Relaxed structures from a DFT study of the etch step ClF3(g) → ClF (on 1 Al) + F (on 1 Al) + F (on 2 Al) (ClF3 breaking its Cl-F bond) on bare NiAl(110)

They can include metastable forms and reference structures, such as a clean host or a free molecule. Learned potentials proposed many of the starting structures, and made any amorphous part.

A slab (32 Al and 32 Ni atoms), relaxed in r2SCAN+rVV10 with the first 32 atoms held:
64
Lattice="11.4299 0 0 -5.7149 8.0822 0 0 0 25" pbc="T T F"
Al 1.429 0 6
Al 4.286 0 6
Al 7.144 0 6
Al 10.001 0 6
Ni 0 2.021 6
Ni 2.857 2.021 6
Ni 5.715 2.021 6
Ni 8.572 2.021 6
Al -1.429 4.041 6
Al 1.429 4.041 6
Al 4.286 4.041 6
Al 7.144 4.041 6
Ni -2.857 6.062 6
Ni 0 6.062 6
Ni 2.857 6.062 6
Ni 5.715 6.062 6
Ni 0 0 8.021
Ni 2.857 0 8.021
Ni 5.715 0 8.021
Ni 8.572 0 8.021
Al -1.429 2.021 8.021
Al 1.429 2.021 8.021
Al 4.286 2.021 8.021
Al 7.144 2.021 8.021
Ni -2.857 4.041 8.021
Ni 0 4.041 8.021
Ni 2.858 4.041 8.021
Ni 5.715 4.041 8.021
Al -4.286 6.062 8.021
Al -1.429 6.062 8.021
Al 1.429 6.062 8.021
Al 4.286 6.062 8.021
Al 1.429 0 10.039
Al 4.287 0 10.038
Al 7.144 0 10.038
Al 10.001 0 10.038
Ni 0 2.02 10.011
Ni 2.858 2.02 10.01
Ni 5.715 2.021 10.011
Ni 8.572 2.021 10.01
Al -1.429 4.041 10.038
Al 1.429 4.041 10.038
Al 4.286 4.041 10.038
Al 7.144 4.041 10.038
Ni -2.857 6.062 10.011
Ni 0 6.061 10.01
Ni 2.857 6.061 10.011
Ni 5.715 6.062 10.01
Ni 2.859 0 11.941
Ni 5.716 0 11.942
Ni 8.572 0 11.941
Ni 11.428 0 11.941
Ni -2.857 4.041 11.941
Ni 0 4.041 11.942
Ni 2.857 4.041 11.941
Ni 5.715 4.041 11.941
Al -1.429 2.02 12.134
Al 1.429 2.02 12.133
Al 4.286 2.021 12.134
Al 7.144 2.021 12.134
Al -4.286 6.062 12.133
Al -1.428 6.061 12.134
Al 1.428 6.061 12.134
Al 4.286 6.061 12.134
